Relaxed structures: Fm-3m NaBr(100) on P4/nmm PrOBr(001)

1 cell of NaBr(100) on 1 of PrOBr(001), with [01-1] along [100]; the film is strained by −1.5% and −1.5% in the plane and +0.8% along its normal. The learned potential PET-MAD placed the film on the substrate, for up to three pairs of terminations. DFT then relaxed up to 6 Å on each side of the interface, with the rest of the substrate held and the rest of the film rigid, and the same atoms of each slab alone.

The interface (13 Br, 7 Na, 6 O and 6 Pr atoms), relaxed in r2SCAN+rVV10:
32
Lattice="4.1023 0 0 0 4.1023 0 0 0 56" pbc="T T F"
Br 2.051 0.002 7.498
Pr 0.004 2.05 9.102
O 0.007 0.002 10.317
O 2.056 2.052 10.315
Pr 2.051 0.002 11.535
Br 0 2.051 13.044
Br 2.051 0 15.056
Pr 0 2.051 16.548
O 0 0 17.733
O 2.051 2.051 17.733
Pr 2.051 0 18.919
Br 0 2.051 20.411
Br 2.051 0 22.423
Pr 0 2.051 23.923
O 0 0 25.112
O 2.051 2.051 25.112
Pr 2.052 0 26.302
Br 0.001 2.05 27.82
Br 2.051 4.102 30.561
Na 0.001 2.051 30.731
Na 2.05 0 33.566
Br 4.101 2.051 33.621
Br 2.05 0 36.569
Na 4.101 2.051 36.569
Na 2.05 0 39.538
Br 4.101 2.051 39.538
Br 2.05 0 42.506
Na 4.101 2.051 42.506
Na 2.057 0.001 45.493
Br 0 2.048 45.455
Na 0.001 2.047 48.368
Br 2.052 4.097 48.507

The strained slab of Fm-3m NaBr(100) alone (7 Br and 7 Na atoms), relaxed in r2SCAN+rVV10:
14
Lattice="4.1023 0 0 0 4.1023 0 0 0 32" pbc="T T F"
Br 2.056 0 7.037
Na 0.008 2.058 7.175
Na 2.044 4.098 10.033
Br 4.099 2.048 10.079
Br 2.048 0.001 13.025
Na 4.099 2.052 13.025
Na 2.048 0.001 15.993
Br 4.099 2.052 15.993
Br 2.048 0.001 18.962
Na 4.099 2.052 18.962
Na 2.055 0.002 21.949
Br 4.1 2.049 21.91
Na 0 2.049 24.824
Br 2.05 4.098 24.963
